Relaxed structures from a DFT study of the I2 stacking fault on (0001) in a random wurtzite Al0.75Sc0.25N alloy

They can include metastable forms and reference structures, such as a clean host or a free molecule. Learned potentials proposed many of the starting structures, and made any amorphous part.

The alloy (54 Al, 72 N and 18 Sc atoms), relaxed in r2SCAN:
144
Lattice="9.67 -5.583 0 0 11.1659 0 1.6117 -0.9305 15.2058" pbc="T T T"
Sc 8.027 0.849 0.063
Sc 3.153 3.727 0.15
Sc 6.403 3.782 0.09
Al 8.106 -4.557 0.229
Al 6.419 -1.928 0.22
Al 9.639 -1.878 0.242
Al 4.708 0.84 0.203
Al 1.686 6.529 0.218
Al 4.832 6.581 0.233
Al 3.23 9.299 0.21
Al 0.131 9.388 0.214
Al 1.616 0.897 0.254
N 8.096 -4.445 2.102
N 6.417 -1.882 2.136
N 8.017 0.756 2.13
N 4.621 0.855 2.089
N 6.323 3.792 2.121
N 9.835 3.8 2.08
N 1.786 6.395 2.1
N 3.23 9.29 2.129
N 9.672 -1.86 2.155
N 1.613 0.949 2.193
N 3.21 3.746 2.237
N 4.857 6.555 2.17
Sc 9.718 1.815 2.649
Al 6.486 -3.706 2.716
Al 4.819 -0.941 2.654
Sc 6.353 1.817 2.714
Al 1.584 4.611 2.745
Sc 8.095 4.727 2.651
Al 3.231 7.456 2.701
Al 9.699 -3.683 2.763
Al 8.034 -1.017 2.765
Al 1.664 -0.917 2.753
Al 3.179 1.911 2.756
Al 4.815 4.699 2.76
N 4.948 -0.822 4.539
N 1.424 4.571 4.649
N 6.623 7.336 4.626
N 3.067 7.518 4.609
N 9.707 -3.758 4.723
N 8.029 -0.984 4.72
N 3.239 2.078 4.679
N 4.981 4.647 4.674
N 8.126 4.622 4.75
N 1.519 10.168 4.674
N 9.593 1.805 4.785
N 6.466 1.874 4.827
Sc 4.895 -2.787 5.156
Sc 3.23 0.085 5.242
Sc 3.157 5.542 5.232
Al 8.101 -2.839 5.31
Al 6.456 0.009 5.287
Al 9.61 -0.044 5.308
Al 1.584 2.801 5.324
Al 8.06 2.815 5.345
Al 4.891 2.85 5.332
Al 6.557 5.536 5.277
Al 9.68 5.551 5.319
Al 1.495 8.347 5.303
N 4.929 -2.755 7.198
N 9.736 -0.092 7.243
N 6.302 -0.043 7.195
N 6.581 5.516 7.186
N 1.465 8.283 7.244
N 9.727 -5.604 7.258
N 8.061 -2.822 7.27
N 3.22 0.159 7.31
N 1.624 2.766 7.308
N 4.865 2.838 7.259
N 8.05 2.927 7.265
N 3.119 5.519 7.296
Al 9.675 -1.893 7.8
Sc 3.2 -1.846 7.83
Al 6.429 -1.832 7.829
Sc 8.013 0.945 7.818
Al 8.107 6.444 7.81
Al 1.601 0.917 7.876
Al 4.818 0.993 7.866
Al 3.256 3.717 7.851
Al 6.471 3.748 7.872
Al 9.641 3.716 7.89
Al 1.589 6.468 7.877
Sc 4.887 6.478 7.85
N 6.296 -1.757 9.727
N 9.631 -1.846 9.665
N 3.406 3.82 9.735
N 8.062 6.323 9.689
N 1.608 0.752 9.788
N 4.796 0.986 9.786
N 6.441 3.728 9.811
N 1.756 6.563 9.823
N 3.254 -1.873 9.873
N 7.892 0.998 9.878
N 9.659 3.642 9.86
N 4.935 6.563 9.907
Sc 1.668 2.804 10.244
Sc 7.979 -2.847 10.296
Al 9.643 5.519 10.334
Al 4.837 -2.767 10.428
Al 3.258 -0.036 10.359
Al 6.34 0.023 10.393
Sc 9.638 0.034 10.424
Al 4.864 2.807 10.397
Al 7.985 2.796 10.428
Al 6.48 5.548 10.399
Al 3.355 5.611 10.377
Al 1.677 8.392 10.383
N 9.545 -5.47 12.213
N 3.352 -0.055 12.239
N 4.895 -2.805 12.334
N 6.389 -0.057 12.297
N 4.799 2.765 12.346
N 1.603 2.986 12.291
N 3.429 5.532 12.266
N 6.481 5.59 12.293
N 1.777 8.458 12.26
N 8.014 -2.802 12.382
N 7.899 2.72 12.361
N 9.539 -0.041 12.539
Sc 1.646 0.975 12.839
Sc 9.68 3.754 12.83
Al 6.443 -1.875 12.94
Al 9.614 -1.922 12.937
Al 3.34 -1.837 12.89
Al 4.841 0.884 12.886
Al 7.904 0.88 12.918
Al 3.224 3.766 12.884
Al 6.373 3.768 12.869
Sc 1.723 6.512 12.896
Al 4.92 6.52 12.89
Al 8.016 6.527 12.927
N 6.362 3.917 14.735
N 9.633 -2.097 14.806
N 6.444 -1.919 14.848
N 3.302 -1.833 14.807
N 4.78 0.789 14.77
N 7.837 0.849 14.813
N 3.046 3.823 14.775
N 4.866 6.547 14.819
N 8.057 6.485 14.837
N 1.675 0.943 14.915
N 9.837 3.835 14.92
N 1.753 6.616 14.968

The alloy (54 Al, 72 N and 18 Sc atoms), relaxed in r2SCAN:
144
Lattice="9.67 -5.583 0 0 11.1659 0 -1.6117 -0.9305 15.1879" pbc="T T T"
Sc 8.009 0.847 0.051
Sc 6.397 3.772 0.104
Al 3.239 -1.885 0.223
Al 6.395 -1.935 0.237
Al 4.697 0.806 0.232
Al 1.609 0.918 0.243
Sc 3.159 3.708 0.152
Al 1.713 6.534 0.242
Al 4.851 6.565 0.224
Al 0.129 9.42 0.239
Al 8.093 -4.538 0.272
Al -0.021 3.739 0.254
N 3.234 -1.925 2.141
N 4.607 0.777 2.131
N 7.995 0.753 2.105
N 6.311 3.76 2.131
N 1.827 6.419 2.133
N 4.905 6.503 2.136
N 0.166 9.449 2.108
N 8.077 -4.414 2.168
N 6.372 -1.895 2.152
N 1.595 0.998 2.153
N 3.24 3.682 2.231
N 0.033 3.806 2.167
Sc 0.03 7.429 2.539
Al 7.987 -1.021 2.72
Al 1.713 -0.849 2.687
Sc 6.327 1.782 2.709
Al 0.031 1.988 2.731
Sc 8.049 4.726 2.666
Al 3.336 7.4 2.723
Al 6.44 -3.694 2.787
Al 4.782 -1.005 2.769
Al 3.178 1.849 2.786
Al 1.685 4.636 2.766
Al 4.804 4.671 2.768
N 7.869 -1.039 4.632
N 1.743 -0.802 4.563
N 3.41 7.345 4.631
N 6.472 -3.764 4.737
N 4.812 -0.973 4.721
N 3.247 1.879 4.717
N 0.024 2.09 4.661
N 1.765 4.64 4.674
N 4.882 4.635 4.677
N -0.156 7.51 4.663
N 6.351 1.794 4.821
N 7.954 4.582 4.778
Sc 0.011 0.093 5.249
Sc -0.068 5.526 5.226
Sc 1.674 8.391 5.153
Al 4.877 -2.829 5.321
Al 8.033 -2.796 5.317
Al 6.399 -0.06 5.315
Al 3.249 0.033 5.273
Al 7.932 2.75 5.337
Al 1.677 2.843 5.305
Al 4.821 2.828 5.317
Al 3.329 5.545 5.267
Al 6.432 5.55 5.334
N 6.524 -0.105 7.242
N 3.1 -0.015 7.185
N 1.651 2.831 7.238
N 4.812 2.938 7.232
N 3.357 5.522 7.174
N 1.709 8.428 7.198
N 4.837 -2.814 7.277
N 8.073 -2.826 7.304
N 0.002 0.164 7.316
N 7.895 2.685 7.277
N -0.102 5.51 7.296
N 6.483 5.563 7.269
Al 6.458 -1.898 7.803
Al 3.208 -1.813 7.821
Sc 4.814 0.955 7.812
Al 0.038 3.708 7.841
Sc 1.66 6.488 7.836
Al 4.874 6.452 7.813
Sc -0.034 9.319 7.82
Al 8.044 -4.671 7.872
Al 8.04 0.873 7.886
Al 1.602 0.996 7.863
Al 6.406 3.715 7.889
Al 3.241 3.752 7.861
N 3.071 -1.75 9.718
N 6.414 -1.844 9.669
N 0.186 3.815 9.728
N 4.833 6.326 9.69
N 8.051 -4.833 9.784
N 1.574 0.986 9.781
N 8.199 0.973 9.829
N 3.218 3.726 9.802
N 4.678 0.999 9.873
N 6.429 3.641 9.859
N 1.709 6.563 9.895
N 0.025 9.291 9.866
Sc 8.118 -2.782 10.243
Sc 4.754 -2.842 10.284
Al 6.416 5.519 10.328
Al 0.032 -0.037 10.352
Al 3.121 0.026 10.383
Sc 6.419 0.031 10.44
Al 1.641 2.806 10.391
Al 4.762 2.796 10.429
Al 8.119 2.806 10.38
Al 3.254 5.548 10.39
Al 0.13 5.609 10.37
Al 1.611 8.401 10.414
N 0.124 -0.054 12.236
N 6.324 5.695 12.206
N 8.05 -2.595 12.292
N 3.168 -0.06 12.283
N 1.575 2.762 12.337
N 8.22 2.873 12.264
N 0.203 5.536 12.26
N 3.26 5.587 12.283
N 1.67 8.36 12.32
N 4.792 -2.8 12.369
N 4.678 2.716 12.36
N 6.323 -0.036 12.567
Sc 8.088 -4.605 12.841
Sc 6.454 3.76 12.836
Al 3.217 -1.877 12.925
Al 6.388 -1.928 12.939
Al 1.621 0.879 12.873
Al 4.672 0.878 12.921
Sc 8.181 0.935 12.922
Al 0.005 3.77 12.878
Al 3.15 3.763 12.857
Al 1.701 6.518 12.876
Al 4.796 6.529 12.915
Al 0.119 9.328 12.884
N 3.14 3.903 14.717
N 6.396 -2.103 14.811
N 3.213 -1.931 14.826
N 0.084 -1.829 14.805
N 1.564 0.778 14.754
N 4.589 0.841 14.816
N -0.166 3.837 14.768
N 1.655 6.538 14.801
N 4.838 6.487 14.82
N -1.564 0.966 14.921
N 6.606 3.853 14.933
N -1.466 6.629 15.017

The alloy (54 Al, 72 N and 18 Sc atoms), relaxed in r2SCAN:
144
Lattice="9.67 -5.583 0 0 11.1659 0 0 1.861 15.2012" pbc="T T T"
Sc 8.011 0.845 0.051
Sc 3.155 3.729 0.139
Sc 6.394 3.773 0.127
Al 8.088 -4.559 0.233
Al 6.427 -1.934 0.217
Al 4.716 0.814 0.211
Al 1.61 0.903 0.234
Al 1.703 6.551 0.22
Al 4.843 6.574 0.218
Al 3.235 9.295 0.228
Al 0.116 9.4 0.224
Al 9.651 -1.863 0.261
N 6.443 -1.892 2.128
N 7.989 0.743 2.11
N 4.636 0.79 2.102
N 1.6 0.97 2.149
N 1.817 6.461 2.1
N 4.883 6.529 2.133
N 8.06 6.713 2.103
N 0.135 9.409 2.094
N 3.204 3.741 2.221
N 0.044 3.752 2.196
N 6.295 3.771 2.17
N 3.23 9.283 2.165
Sc 0.018 7.399 2.579
Al 9.668 -3.691 2.725
Al 4.855 -1.009 2.705
Sc 6.339 1.788 2.749
Al 3.193 1.882 2.689
Sc 8.053 4.728 2.698
Al 3.316 7.438 2.731
Al 6.456 7.469 2.733
Al 1.644 10.296 2.718
Al 8.049 -1.014 2.775
Al 1.645 4.704 2.755
Al 4.78 4.702 2.787
N 5.025 -1.039 4.621
N 3.329 1.98 4.569
N 3.385 7.424 4.645
N 6.499 7.404 4.648
N 1.483 10.317 4.626
N 9.558 -3.804 4.655
N 8.083 -0.99 4.733
N 9.491 1.782 4.702
N 4.843 4.685 4.721
N 1.614 4.882 4.67
N 7.985 4.599 4.814
N 6.409 1.826 4.874
Sc 3.306 0.014 5.164
Sc 1.592 2.879 5.23
Sc 1.568 8.333 5.235
Al 4.952 8.322 5.25
Al 8.049 -2.845 5.298
Al 6.492 -0.052 5.348
Al 9.632 0.005 5.327
Al 4.827 2.836 5.305
Al 3.273 5.638 5.304
Al 6.437 5.609 5.311
Al 9.568 5.554 5.312
Al 8.014 2.754 5.361
N 8.104 -2.828 7.24
N 3.331 0.043 7.204
N 4.676 2.781 7.209
N 3.252 5.627 7.236
N 6.429 5.72 7.227
N 4.978 8.301 7.158
N 6.453 -0.039 7.302
N 8.141 2.71 7.296
N 1.598 2.951 7.297
N 9.535 5.493 7.251
N 0.009 5.551 7.317
N 1.525 8.316 7.301
Al 6.496 -1.939 7.809
Al 8.07 0.9 7.817
Sc 1.597 0.95 7.83
Al 4.821 0.977 7.831
Sc 6.405 3.742 7.819
Al 1.645 6.508 7.845
Sc 3.292 9.274 7.848
Al 9.649 -1.883 7.869
Al 9.667 3.68 7.894
Al 3.19 3.793 7.868
Al 4.854 6.537 7.855
Al 8.027 6.498 7.877
N 6.449 -2.063 9.686
N 8.026 0.94 9.682
N 4.684 1.041 9.726
N 1.797 6.612 9.731
N 9.66 -2.05 9.781
N 3.172 3.781 9.788
N 8.044 6.425 9.848
N 4.826 6.516 9.796
N 0.153 9.357 9.833
N 1.642 0.92 9.875
N 6.277 3.79 9.874
N 3.329 9.355 9.905
Sc 0.063 5.587 10.242
Al 8.029 -2.865 10.33
Sc 6.366 -0.06 10.283
Al 3.226 0.028 10.424
Al 1.64 2.755 10.365
Al 4.724 2.819 10.39
Sc 8.029 2.827 10.418
Al 3.25 5.6 10.397
Al 6.37 5.586 10.422
Al 4.869 8.334 10.395
Al 1.748 8.403 10.377
Al 0.065 11.184 10.384
N 7.934 -2.685 12.208
N 1.735 2.737 12.249
N 3.282 -0.012 12.328
N 9.667 0.192 12.289
N 4.775 2.733 12.293
N 6.284 5.508 12.346
N 3.187 5.556 12.348
N 1.817 8.327 12.267
N 4.87 8.377 12.287
N 0.161 11.25 12.264
N 6.405 -0.011 12.371
N 7.929 2.753 12.542
Sc 0.026 3.768 12.845
Sc 8.058 6.541 12.833
Al 6.406 -1.847 12.914
Al 4.832 0.913 12.932
Al 8.006 0.867 12.929
Al 1.727 0.951 12.892
Al 3.232 3.673 12.886
Al 6.288 3.674 12.913
Al 1.613 6.562 12.885
Al 4.766 6.555 12.864
Sc 0.113 9.306 12.904
Al 3.312 9.314 12.884
N 4.76 6.7 14.725
N 6.447 -1.887 14.817
N 8.03 0.691 14.801
N 4.836 0.859 14.84
N 1.688 0.953 14.813
N 3.177 3.574 14.774
N 6.213 3.644 14.808
N 1.439 6.63 14.78
N 3.265 9.344 14.808
N 0.051 3.745 14.923
N 8.209 6.624 14.92
N 0.134 9.413 14.99

The alloy (54 Al, 72 N and 18 Sc atoms), relaxed in r2SCAN:
144
Lattice="9.67 -5.583 0 0 11.1659 0 -1.6117 0.9305 15.2031" pbc="T T T"
Sc 8.006 0.852 0.056
Sc 6.398 3.78 0.116
Al 8.077 -4.554 0.248
Al 6.417 -1.93 0.23
Al 4.713 0.824 0.202
Sc 3.167 3.713 0.153
Al 4.844 6.566 0.225
Al 0.115 9.409 0.225
Al 9.64 -1.864 0.253
Al 1.61 0.903 0.295
Al 1.699 6.524 0.269
Al 3.236 9.29 0.254
N 8.027 -4.426 2.12
N 6.423 -1.87 2.141
N 4.643 0.815 2.072
N 7.992 0.773 2.104
N 4.88 6.514 2.135
N 0.133 9.435 2.08
N 3.234 3.697 2.23
N 0.003 3.754 2.15
N 6.307 3.79 2.154
N 1.799 6.388 2.183
N 3.24 9.269 2.205
N 1.593 0.972 2.259
Sc 0.02 7.434 2.566
Al 1.646 -0.915 2.748
Al 4.852 -0.946 2.703
Sc 6.345 1.817 2.737
Al -0.051 1.944 2.74
Al 1.626 4.562 2.749
Sc 8.055 4.756 2.679
Al 3.313 7.398 2.73
Al 6.416 -3.671 2.756
Al 8.04 -0.984 2.755
Al 3.236 1.859 2.75
Al 4.791 4.689 2.794
N 5.024 -0.828 4.585
N -0.198 1.933 4.648
N 3.423 1.908 4.634
N 1.585 4.418 4.631
N 3.366 7.34 4.61
N 1.494 10.162 4.629
N 6.402 -3.691 4.669
N 8.071 -0.91 4.683
N 4.857 4.655 4.717
N -0.139 7.489 4.652
N 6.473 1.907 4.831
N 8.018 4.717 4.764
Sc 1.605 1.004 5.139
Sc 3.31 -1.851 5.176
Al 3.249 3.71 5.243
Sc 1.597 6.432 5.161
Al -0.091 9.291 5.239
Al 6.493 -1.846 5.254
Al 4.914 0.935 5.284
Al 8.041 0.94 5.297
Al -0.062 3.704 5.286
Al 6.473 3.754 5.325
Al 4.882 6.477 5.295
Al 7.959 6.561 5.277
N -0.073 9.23 7.142
N 6.47 -1.877 7.194
N 4.859 0.809 7.178
N 8.075 0.901 7.241
N 1.723 1.039 7.227
N -0.051 3.711 7.238
N 3.114 3.792 7.165
N 1.628 6.384 7.237
N 4.824 6.476 7.227
N 7.899 6.592 7.193
N 3.377 -1.796 7.271
N 6.55 3.781 7.268
Al 8.023 -2.804 7.815
Sc -0.024 0.03 7.778
Al 3.244 0.036 7.821
Al 6.456 -0.036 7.751
Sc 4.802 2.789 7.809
Al 8.087 2.764 7.839
Al 1.586 2.853 7.828
Al 0.024 5.568 7.816
Al 3.219 5.564 7.839
Al 4.892 8.33 7.799
Sc 1.658 8.355 7.838
Al 6.426 5.587 7.87
N 6.413 0.019 9.643
N 3.079 0.098 9.738
N 0.164 5.68 9.728
N 4.855 8.189 9.692
N 8.062 -2.96 9.753
N 1.559 2.843 9.77
N 8.217 2.831 9.807
N 3.226 5.572 9.798
N 0.029 -0.012 9.852
N 4.677 2.842 9.889
N 6.442 5.501 9.861
N 1.707 8.421 9.915
Sc 4.759 -0.983 10.323
Sc 8.112 -0.92 10.284
Al 6.434 7.381 10.339
Al 1.61 -0.905 10.436
Al 0.026 1.82 10.368
Al 3.109 1.881 10.398
Sc 6.429 1.894 10.449
Al 4.766 4.646 10.434
Al 1.633 4.666 10.393
Al 8.136 4.661 10.39
Al 3.263 7.405 10.392
Al 0.137 7.468 10.398
N 6.335 -3.602 12.218
N 1.666 -0.947 12.346
N 8.052 -0.742 12.324
N 0.118 1.801 12.251
N 3.158 1.801 12.305
N 1.572 4.62 12.349
N 8.23 4.726 12.276
N 0.204 7.39 12.287
N 3.26 7.448 12.293
N 4.793 -0.937 12.396
N 4.677 4.579 12.357
N 6.326 1.824 12.567
Sc 6.453 5.614 12.825
Sc 8.094 -2.753 12.88
Al 0.119 0.021 12.913
Al 3.213 -0.018 12.948
Al 1.612 2.739 12.894
Al 4.675 2.745 12.916
Sc 8.182 2.79 12.94
Al 0.008 5.628 12.905
Al 3.154 5.622 12.863
Al 1.699 8.378 12.903
Al 4.796 8.387 12.924
Al 6.39 -0.061 12.954
N 3.145 5.768 14.724
N 6.407 -0.236 14.815
N 0.083 0.03 14.842
N 1.548 2.637 14.783
N 4.597 2.72 14.804
N -0.166 5.689 14.8
N 1.642 8.403 14.844
N 4.829 8.351 14.826
N 3.215 -0.072 14.854
N 6.6 5.704 14.912
N -1.558 2.803 14.957
N -1.465 8.479 15.025

The alloy (54 Al, 72 N and 18 Sc atoms), relaxed in r2SCAN:
144
Lattice="9.67 -5.583 0 0 11.1659 0 0 -1.861 15.2055" pbc="T T T"
Sc 8.008 0.854 0.057
Sc 3.166 3.71 0.147
Sc 6.397 3.778 0.118
Al 8.083 -4.557 0.236
Al 6.419 -1.928 0.232
Al 9.644 -1.865 0.25
Al 4.713 0.823 0.201
Al 4.846 6.566 0.226
Al 0.113 9.41 0.22
Al 3.236 -1.873 0.261
Al 1.606 0.899 0.272
Al 1.698 6.525 0.275
N 8.043 -4.432 2.105
N 6.43 -1.865 2.147
N 4.643 0.812 2.069
N 7.997 0.776 2.108
N 4.887 6.516 2.134
N 0.125 9.44 2.074
N 3.239 -1.892 2.219
N 1.585 0.961 2.22
N 3.235 3.687 2.224
N 0.014 3.753 2.151
N 6.305 3.783 2.156
N 1.801 6.393 2.197
Sc 0.018 7.448 2.57
Al 6.442 -3.675 2.738
Al 9.636 -3.647 2.731
Al 1.633 -0.906 2.749
Al 4.857 -0.941 2.714
Al 3.212 1.838 2.734
Sc 6.342 1.808 2.74
Sc 8.047 4.754 2.686
Al 3.323 7.401 2.733
Al 8.055 -0.98 2.755
Al 1.639 4.561 2.753
Al 4.788 4.687 2.787
N 6.461 -3.701 4.64
N 9.5 -3.652 4.636
N 1.466 -1 4.634
N 5.031 -0.815 4.607
N 3.368 1.867 4.606
N 1.616 4.427 4.64
N 3.387 7.347 4.616
N 8.096 -0.902 4.687
N 9.528 1.947 4.66
N 4.847 4.659 4.708
N 6.46 1.878 4.836
N 7.975 4.704 4.773
Sc 1.593 6.451 5.134
Al 6.511 -1.86 5.221
Sc 3.302 -1.836 5.157
Sc 1.57 0.971 5.228
Al 3.273 3.659 5.224
Al 8.008 -4.626 5.289
Al 9.643 -1.874 5.275
Al 4.867 0.964 5.298
Al 8.06 0.954 5.3
Al 6.428 3.723 5.327
Al 9.541 3.743 5.277
Al 4.936 6.505 5.259
N 6.486 -1.966 7.132
N 3.233 3.581 7.136
N 8.072 -4.656 7.223
N 3.347 -1.755 7.24
N 4.697 0.99 7.203
N 0.014 3.707 7.219
N 9.511 3.786 7.202
N 1.558 6.436 7.206
N 4.995 6.579 7.175
N 8.171 0.968 7.25
N 6.41 3.691 7.256
N 1.544 0.921 7.356
Al 8.07 -2.813 7.745
Al 9.616 -5.606 7.845
Al 4.878 -2.766 7.791
Sc 6.409 -0.002 7.805
Al 1.644 2.795 7.811
Al 4.808 2.773 7.835
Sc 3.299 5.547 7.807
Al 6.494 5.546 7.796
Sc 1.598 8.41 7.8
Al 3.187 0.05 7.874
Al 8.025 2.786 7.86
Al 0.029 5.555 7.855
N 8.034 -2.757 9.635
N 4.708 -2.707 9.717
N 1.79 2.916 9.718
N 6.452 5.411 9.691
N 9.657 -5.76 9.784
N 3.169 0.043 9.804
N 4.823 2.787 9.794
N 0.153 5.625 9.819
N 6.285 0.048 9.884
N 8.043 2.705 9.855
N 3.326 5.632 9.891
N 1.642 8.366 9.868
Sc 6.388 -3.768 10.332
Sc 0.067 1.88 10.265
Al 8.027 4.585 10.342
Al 1.63 -0.973 10.387
Al 4.725 -0.921 10.399
Al 3.241 1.879 10.399
Al 6.366 1.854 10.427
Al 4.869 4.618 10.394
Al 1.754 4.693 10.396
Al 0.073 7.456 10.393
Al 3.23 7.466 10.426
Sc 8.039 -0.89 10.455
N 7.931 4.765 12.22
N 9.664 -3.524 12.309
N 1.725 -0.993 12.265
N 4.772 -0.998 12.306
N 1.819 4.606 12.286
N 4.866 4.659 12.295
N 3.283 7.426 12.34
N 0.168 7.517 12.278
N 6.408 -3.727 12.404
N 3.18 1.832 12.353
N 6.279 1.784 12.351
N 7.937 -0.965 12.573
Sc 8.058 2.817 12.823
Al 3.223 -0.054 12.891
Sc 0.025 0.043 12.861
Al 6.284 -0.047 12.918
Al 1.618 2.842 12.904
Al 4.762 2.832 12.865
Sc 0.124 5.582 12.942
Al 3.31 5.589 12.911
Al 6.403 5.596 12.93
Al 1.731 8.39 12.911
Al 4.825 -2.813 12.953
Al 8.006 -2.849 12.957
N 4.757 2.977 14.726
N 8.021 -3.026 14.819
N 1.696 -2.769 14.837
N 3.163 -0.156 14.779
N 6.209 -0.073 14.806
N 1.446 2.902 14.8
N 6.441 5.561 14.831
N 4.827 -2.866 14.859
N 0.053 0.015 14.938
N 8.209 2.909 14.906
N 3.254 5.613 14.853
N 0.148 5.687 15.029

The alloy (54 Al, 72 N and 18 Sc atoms), relaxed in r2SCAN:
144
Lattice="9.67 -5.583 0 0 11.1659 0 1.6117 0.9305 15.2058" pbc="T T T"
Sc 8.023 0.86 0.048
Sc 6.406 3.79 0.108
Al 8.079 -4.56 0.244
Al 6.417 -1.928 0.235
Al 9.649 -1.863 0.246
Al 4.711 0.824 0.213
Sc 3.165 3.71 0.15
Al 4.848 6.568 0.223
Al 0.112 9.406 0.209
Al 1.609 0.905 0.282
Al 1.695 6.526 0.257
Al 3.239 9.292 0.26
N 9.693 -1.83 2.143
N 4.64 0.814 2.089
N 8.022 0.782 2.1
N 6.32 3.806 2.145
N 9.796 3.845 2.065
N 4.888 6.517 2.13
N 8.03 6.728 2.116
N 6.425 -1.868 2.152
N 1.589 0.972 2.238
N 3.23 3.684 2.227
N 1.799 6.387 2.165
N 3.243 9.269 2.218
Sc 9.709 1.859 2.601
Al 9.621 -3.64 2.722
Al 8.06 -0.984 2.727
Al 4.855 -0.942 2.73
Sc 6.358 1.823 2.695
Sc 8.065 4.749 2.712
Al 3.313 7.386 2.715
Al 1.637 10.261 2.723
Al 3.221 1.85 2.767
Al 1.639 4.572 2.763
Al 4.783 4.683 2.766
Al 6.43 7.491 2.764
N 9.462 -3.645 4.621
N 8.1 -0.913 4.633
N 5.016 -0.823 4.633
N 3.367 7.315 4.586
N 1.48 10.178 4.591
N 3.383 1.884 4.664
N 9.559 1.932 4.708
N 1.608 4.444 4.659
N 4.832 4.64 4.665
N 6.43 7.463 4.691
N 6.496 1.911 4.773
N 8.019 4.682 4.816
Sc 3.264 9.286 5.127
Al 6.531 -1.825 5.238
Al 8.049 0.918 5.248
Sc 1.539 0.986 5.169
Sc 1.615 6.456 5.232
Al 9.627 -1.877 5.262
Al 4.935 0.981 5.285
Al 3.262 3.687 5.272
Al 6.412 3.749 5.292
Al 9.625 3.739 5.307
Al 4.891 6.451 5.251
Al 7.994 6.532 5.313
N 9.683 -1.878 7.204
N 6.594 -1.798 7.158
N 8.091 0.802 7.162
N 4.953 1.019 7.187
N 3.182 3.7 7.231
N 6.307 3.796 7.205
N 4.851 6.381 7.153
N 8.024 6.491 7.24
N 3.16 9.228 7.203
N 1.452 0.995 7.264
N 9.776 3.772 7.254
N 1.63 6.482 7.342
Al 8.098 -2.823 7.785
Sc 3.212 0.032 7.811
Al 6.474 0.02 7.785
Al 9.665 -0.039 7.777
Al 1.576 2.786 7.826
Al 4.805 2.831 7.833
Sc 8.01 2.783 7.791
Al 3.272 5.561 7.813
Al 6.424 5.568 7.841
Sc 4.905 8.343 7.813
Al 9.63 5.582 7.877
Al 1.636 8.351 7.881
N 8.06 -2.962 9.68
N 9.615 0.018 9.666
N 6.296 0.085 9.708
N 3.411 5.682 9.721
N 1.611 2.644 9.77
N 4.775 2.827 9.772
N 6.44 5.578 9.796
N 1.76 8.42 9.844
N 3.25 -0.004 9.875
N 7.89 2.841 9.875
N 9.65 5.504 9.869
N 4.935 8.421 9.895
Al 9.645 -3.772 10.331
Sc 7.971 -0.982 10.342
Sc 1.667 4.686 10.28
Al 4.831 -0.909 10.433
Al 3.24 1.827 10.383
Al 6.329 1.869 10.39
Al 7.977 4.643 10.432
Al 4.859 4.657 10.394
Al 6.482 7.407 10.394
Al 3.367 7.472 10.393
Al 1.682 10.255 10.401
Sc 9.634 1.897 10.457
N 9.549 -3.594 12.209
N 4.892 -0.947 12.345
N 3.338 1.805 12.263
N 6.382 1.796 12.302
N 4.796 4.616 12.348
N 1.605 4.852 12.321
N 3.437 7.391 12.282
N 6.482 7.45 12.295
N 1.781 10.32 12.283
N 8.013 -0.934 12.412
N 7.891 4.573 12.357
N 9.541 1.826 12.575
Sc 9.669 5.619 12.811
Al 8.017 -2.777 12.931
Al 3.343 0.023 12.916
Al 4.836 2.737 12.895
Al 7.892 2.743 12.927
Sc 1.639 2.837 12.871
Al 3.234 5.63 12.902
Al 6.373 5.622 12.864
Sc 1.735 8.374 12.917
Al 4.924 8.38 12.908
Al 9.612 -0.058 12.96
Al 6.434 -0.017 12.958
N 6.367 5.77 14.726
N 8.056 -2.813 14.831
N 9.633 -0.233 14.825
N 3.31 0.029 14.846
N 4.777 2.636 14.783
N 7.822 2.72 14.822
N 3.061 5.689 14.792
N 4.87 8.406 14.848
N 6.438 -0.069 14.863
N 9.827 5.708 14.892
N 1.664 2.805 14.95
N 1.767 8.483 14.997
